Relaxed structures from a DFT study of these cases:
- the reaction H2 → H* + H* on bare Pt(111)
- H2 adsorbed on bare Pt(111)

They can include metastable forms and reference structures, such as a clean host or a free molecule. Learned potentials proposed many of the starting structures, and made any amorphous part.

A slab (H2Pt64), relaxed in r2SCAN+rVV10 with the first 32 atoms held:
66
Lattice="11.1024 0 0 -5.5512 9.615 0 0 0 22.5" pbc="T T F"
Pt 0 1.602 6
Pt 2.776 1.602 6
Pt 5.551 1.602 6
Pt 8.327 1.602 6
Pt -1.388 4.006 6
Pt 1.388 4.006 6
Pt 4.163 4.006 6
Pt 6.939 4.006 6
Pt -2.776 6.41 6
Pt 0 6.41 6
Pt 2.776 6.41 6
Pt 5.551 6.41 6
Pt -4.163 8.814 6
Pt -1.388 8.814 6
Pt 1.388 8.814 6
Pt 4.163 8.814 6
Pt 1.388 0.801 8.266
Pt 4.163 0.801 8.266
Pt 6.939 0.801 8.266
Pt 9.715 0.801 8.266
Pt 0 3.205 8.266
Pt 2.776 3.205 8.266
Pt 5.551 3.205 8.266
Pt 8.327 3.205 8.266
Pt -1.388 5.609 8.266
Pt 1.388 5.609 8.266
Pt 4.163 5.609 8.266
Pt 6.939 5.609 8.266
Pt -2.776 8.012 8.266
Pt 0 8.012 8.266
Pt 2.776 8.012 8.266
Pt 5.551 8.012 8.266
Pt 0 0.001 10.509
Pt 2.775 0 10.509
Pt 5.551 0 10.509
Pt 8.327 0 10.508
Pt -1.388 2.404 10.508
Pt 1.388 2.404 10.509
Pt 4.163 2.404 10.509
Pt 6.939 2.404 10.509
Pt -2.776 4.807 10.509
Pt 0 4.808 10.511
Pt 2.776 4.807 10.51
Pt 5.551 4.808 10.509
Pt -4.164 7.211 10.509
Pt -1.387 7.21 10.51
Pt 1.387 7.21 10.51
Pt 4.163 7.211 10.509
Pt 0 1.603 12.79
Pt 2.776 1.603 12.789
Pt 5.551 1.603 12.789
Pt 8.327 1.603 12.789
Pt -1.389 4.004 12.789
Pt 1.389 4.005 12.789
Pt 4.163 4.007 12.79
Pt 6.938 4.006 12.79
Pt -2.777 6.409 12.788
Pt 0 6.409 12.798
Pt 2.777 6.41 12.788
Pt 5.551 6.411 12.789
Pt -4.164 8.814 12.789
Pt -1.388 8.814 12.788
Pt 1.388 8.815 12.788
Pt 4.163 8.814 12.789
H 0.002 6.317 15.346
H -0.011 6.397 16.09

A slab (H2Pt64), relaxed in r2SCAN+rVV10 with the first 32 atoms held:
66
Lattice="11.1024 0 0 -5.5512 9.615 0 0 0 22.5" pbc="T T F"
Pt 0 1.602 6
Pt 2.776 1.602 6
Pt 5.551 1.602 6
Pt 8.327 1.602 6
Pt -1.388 4.006 6
Pt 1.388 4.006 6
Pt 4.163 4.006 6
Pt 6.939 4.006 6
Pt -2.776 6.41 6
Pt 0 6.41 6
Pt 2.776 6.41 6
Pt 5.551 6.41 6
Pt -4.163 8.814 6
Pt -1.388 8.814 6
Pt 1.388 8.814 6
Pt 4.163 8.814 6
Pt 1.388 0.801 8.266
Pt 4.163 0.801 8.266
Pt 6.939 0.801 8.266
Pt 9.715 0.801 8.266
Pt 0 3.205 8.266
Pt 2.776 3.205 8.266
Pt 5.551 3.205 8.266
Pt 8.327 3.205 8.266
Pt -1.388 5.609 8.266
Pt 1.388 5.609 8.266
Pt 4.163 5.609 8.266
Pt 6.939 5.609 8.266
Pt -2.776 8.012 8.266
Pt 0 8.012 8.266
Pt 2.776 8.012 8.266
Pt 5.551 8.012 8.266
Pt 0 0 10.51
Pt 2.775 -0.001 10.509
Pt 5.551 0 10.509
Pt 8.327 -0.001 10.509
Pt -1.387 2.403 10.509
Pt 1.387 2.403 10.509
Pt 4.163 2.403 10.509
Pt 6.939 2.403 10.509
Pt -2.776 4.807 10.51
Pt 0 4.807 10.51
Pt 2.775 4.806 10.51
Pt 5.551 4.807 10.51
Pt -4.164 7.211 10.509
Pt -1.388 7.211 10.51
Pt 1.388 7.21 10.51
Pt 4.163 7.211 10.509
Pt -0.001 1.602 12.789
Pt 2.775 1.601 12.789
Pt 5.551 1.602 12.789
Pt 8.327 1.602 12.789
Pt -1.39 4.004 12.789
Pt 1.388 4.003 12.789
Pt 4.163 4.004 12.789
Pt 6.938 4.005 12.789
Pt -2.778 6.408 12.789
Pt -0.001 6.409 12.792
Pt 2.777 6.408 12.789
Pt 5.551 6.409 12.79
Pt -4.164 8.812 12.789
Pt -1.388 8.814 12.789
Pt 1.388 8.815 12.789
Pt 4.163 8.813 12.789
H -0.162 6.763 15.724
H 0.153 6.091 15.799

A slab (H2Pt64), relaxed in r2SCAN+rVV10 with the first 32 atoms held:
66
Lattice="11.1024 0 0 -5.5512 9.615 0 0 0 22.5" pbc="T T F"
Pt 0 1.602 6
Pt 2.776 1.602 6
Pt 5.551 1.602 6
Pt 8.327 1.602 6
Pt -1.388 4.006 6
Pt 1.388 4.006 6
Pt 4.163 4.006 6
Pt 6.939 4.006 6
Pt -2.776 6.41 6
Pt 0 6.41 6
Pt 2.776 6.41 6
Pt 5.551 6.41 6
Pt -4.163 8.814 6
Pt -1.388 8.814 6
Pt 1.388 8.814 6
Pt 4.163 8.814 6
Pt 1.388 0.801 8.266
Pt 4.163 0.801 8.266
Pt 6.939 0.801 8.266
Pt 9.715 0.801 8.266
Pt 0 3.205 8.266
Pt 2.776 3.205 8.266
Pt 5.551 3.205 8.266
Pt 8.327 3.205 8.266
Pt -1.388 5.609 8.266
Pt 1.388 5.609 8.266
Pt 4.163 5.609 8.266
Pt 6.939 5.609 8.266
Pt -2.776 8.012 8.266
Pt 0 8.012 8.266
Pt 2.776 8.012 8.266
Pt 5.551 8.012 8.266
Pt 0 0.001 10.503
Pt -1.386 2.402 10.503
Pt 1.392 2.406 10.503
Pt 4.169 2.399 10.502
Pt 6.942 2.403 10.507
Pt -2.771 4.808 10.504
Pt 0.005 4.824 10.51
Pt 2.774 4.814 10.502
Pt 5.552 4.808 10.507
Pt -4.161 7.214 10.504
Pt -1.381 7.215 10.525
Pt 4.164 7.214 10.507
Pt -2.758 9.61 10.51
Pt 2.763 9.607 10.53
Pt 1.387 7.233 10.556
Pt 0.019 9.602 10.555
Pt 0.012 1.609 12.789
Pt 2.777 1.609 12.788
Pt 5.548 1.637 12.785
Pt 8.348 1.623 12.789
Pt -1.384 4.002 12.786
Pt 1.395 4.003 12.788
Pt 4.168 4.008 12.789
Pt 6.945 4.01 12.789
Pt -2.794 6.399 12.783
Pt 0.001 6.36 12.833
Pt 2.804 6.388 12.785
Pt 5.558 6.411 12.79
Pt -4.165 8.818 12.786
Pt -1.429 8.838 12.833
Pt 4.192 8.82 12.789
Pt 1.454 8.851 12.972
H -0.054 7.982 13.682
H 1.77 9.034 14.472

A slab (H2Pt64), relaxed in r2SCAN+rVV10 with the first 32 atoms held:
66
Lattice="11.1024 0 0 -5.5512 9.615 0 0 0 22.5" pbc="T T F"
Pt 0 1.602 6
Pt 2.776 1.602 6
Pt 5.551 1.602 6
Pt 8.327 1.602 6
Pt -1.388 4.006 6
Pt 1.388 4.006 6
Pt 4.163 4.006 6
Pt 6.939 4.006 6
Pt -2.776 6.41 6
Pt 0 6.41 6
Pt 2.776 6.41 6
Pt 5.551 6.41 6
Pt -4.163 8.814 6
Pt -1.388 8.814 6
Pt 1.388 8.814 6
Pt 4.163 8.814 6
Pt 1.388 0.801 8.266
Pt 4.163 0.801 8.266
Pt 6.939 0.801 8.266
Pt 9.715 0.801 8.266
Pt 0 3.205 8.266
Pt 2.776 3.205 8.266
Pt 5.551 3.205 8.266
Pt 8.327 3.205 8.266
Pt -1.388 5.609 8.266
Pt 1.388 5.609 8.266
Pt 4.163 5.609 8.266
Pt 6.939 5.609 8.266
Pt -2.776 8.012 8.266
Pt 0 8.012 8.266
Pt 2.776 8.012 8.266
Pt 5.551 8.012 8.266
Pt 0 0.001 10.511
Pt 2.776 -0.001 10.51
Pt 5.551 0 10.509
Pt 8.327 -0.001 10.51
Pt -1.387 2.403 10.511
Pt 1.387 2.403 10.511
Pt 4.163 2.404 10.508
Pt 6.939 2.404 10.508
Pt -2.776 4.807 10.508
Pt 0 4.808 10.509
Pt 2.776 4.807 10.509
Pt 5.551 4.807 10.509
Pt -4.164 7.211 10.509
Pt -1.388 7.211 10.509
Pt 1.388 7.211 10.509
Pt 4.164 7.211 10.509
Pt 0 1.601 12.799
Pt 2.778 1.601 12.789
Pt 5.551 1.602 12.789
Pt 8.325 1.602 12.789
Pt -1.388 4.008 12.788
Pt 1.388 4.008 12.788
Pt 4.163 4.006 12.789
Pt 6.939 4.006 12.789
Pt -2.776 6.409 12.79
Pt 0 6.41 12.79
Pt 2.776 6.41 12.79
Pt 5.551 6.409 12.79
Pt -4.161 8.811 12.79
Pt -1.387 8.813 12.79
Pt 1.387 8.813 12.79
Pt 4.162 8.812 12.79
H -0.039 1.268 15.378
H 0.018 1.742 15.955

A slab (H2Pt64), relaxed in r2SCAN+rVV10 with the first 32 atoms held:
66
Lattice="11.1024 0 0 -5.5512 9.615 0 0 0 22.5" pbc="T T F"
Pt 0 1.602 6
Pt 2.776 1.602 6
Pt 5.551 1.602 6
Pt 8.327 1.602 6
Pt -1.388 4.006 6
Pt 1.388 4.006 6
Pt 4.163 4.006 6
Pt 6.939 4.006 6
Pt -2.776 6.41 6
Pt 0 6.41 6
Pt 2.776 6.41 6
Pt 5.551 6.41 6
Pt -4.163 8.814 6
Pt -1.388 8.814 6
Pt 1.388 8.814 6
Pt 4.163 8.814 6
Pt 1.388 0.801 8.266
Pt 4.163 0.801 8.266
Pt 6.939 0.801 8.266
Pt 9.715 0.801 8.266
Pt 0 3.205 8.266
Pt 2.776 3.205 8.266
Pt 5.551 3.205 8.266
Pt 8.327 3.205 8.266
Pt -1.388 5.609 8.266
Pt 1.388 5.609 8.266
Pt 4.163 5.609 8.266
Pt 6.939 5.609 8.266
Pt -2.776 8.012 8.266
Pt 0 8.012 8.266
Pt 2.776 8.012 8.266
Pt 5.551 8.012 8.266
Pt 5.55 -0.001 10.502
Pt 1.387 2.402 10.505
Pt 4.164 2.402 10.502
Pt 6.937 2.415 10.511
Pt 9.71 2.401 10.503
Pt -0.002 4.808 10.505
Pt 2.776 4.808 10.503
Pt 5.553 4.82 10.531
Pt 8.32 4.809 10.523
Pt -1.4 7.206 10.512
Pt 1.386 7.213 10.502
Pt 4.175 7.207 10.531
Pt 6.935 7.208 10.54
Pt -2.786 9.607 10.512
Pt 2.784 9.607 10.511
Pt 5.549 9.608 10.522
Pt -0.003 1.624 12.786
Pt 2.778 1.605 12.79
Pt 5.545 1.595 12.789
Pt 8.32 1.599 12.788
Pt -1.37 3.992 12.786
Pt 1.385 4.005 12.792
Pt 4.136 3.987 12.786
Pt 6.935 3.954 12.834
Pt -2.722 6.416 12.831
Pt 0.003 6.411 12.79
Pt 2.744 6.397 12.786
Pt -1.383 8.817 12.789
Pt 1.377 8.813 12.789
Pt 4.117 8.837 12.834
Pt -4.13 8.857 12.831
Pt 5.504 6.383 12.879
H 6.969 5.587 13.694
H 5.548 8.046 13.693

A slab (H2Pt64), relaxed in r2SCAN+rVV10 with the first 32 atoms held:
66
Lattice="11.1024 0 0 -5.5512 9.615 0 0 0 22.5" pbc="T T F"
Pt 0 1.602 6
Pt 2.776 1.602 6
Pt 5.551 1.602 6
Pt 8.327 1.602 6
Pt -1.388 4.006 6
Pt 1.388 4.006 6
Pt 4.163 4.006 6
Pt 6.939 4.006 6
Pt -2.776 6.41 6
Pt 0 6.41 6
Pt 2.776 6.41 6
Pt 5.551 6.41 6
Pt -4.163 8.814 6
Pt -1.388 8.814 6
Pt 1.388 8.814 6
Pt 4.163 8.814 6
Pt 1.388 0.801 8.266
Pt 4.163 0.801 8.266
Pt 6.939 0.801 8.266
Pt 9.715 0.801 8.266
Pt 0 3.205 8.266
Pt 2.776 3.205 8.266
Pt 5.551 3.205 8.266
Pt 8.327 3.205 8.266
Pt -1.388 5.609 8.266
Pt 1.388 5.609 8.266
Pt 4.163 5.609 8.266
Pt 6.939 5.609 8.266
Pt -2.776 8.012 8.266
Pt 0 8.012 8.266
Pt 2.776 8.012 8.266
Pt 5.551 8.012 8.266
Pt 0.001 0.001 10.502
Pt 1.388 2.403 10.501
Pt 4.174 2.396 10.512
Pt 6.941 2.397 10.522
Pt 9.705 2.396 10.511
Pt -2.772 4.805 10.503
Pt 0.002 4.818 10.511
Pt 2.776 4.806 10.502
Pt 5.552 4.806 10.506
Pt -4.161 7.211 10.506
Pt -1.381 7.213 10.523
Pt 1.386 7.224 10.531
Pt 4.164 7.211 10.503
Pt -2.764 9.61 10.512
Pt 0.004 9.612 10.539
Pt 2.764 9.61 10.531
Pt 0.009 1.601 12.788
Pt 2.769 1.606 12.788
Pt 5.517 1.645 12.831
Pt 8.373 1.625 12.835
Pt -1.382 4.002 12.787
Pt 1.393 3.999 12.788
Pt 4.161 4.009 12.79
Pt 6.941 4.028 12.786
Pt -2.794 6.396 12.787
Pt 0.003 6.358 12.834
Pt 2.804 6.391 12.786
Pt 5.555 6.409 12.793
Pt -4.167 8.815 12.791
Pt -1.443 8.821 12.831
Pt 4.194 8.8 12.787
Pt 1.434 8.786 12.879
H 6.943 0.838 13.694
H -0.027 7.99 13.694
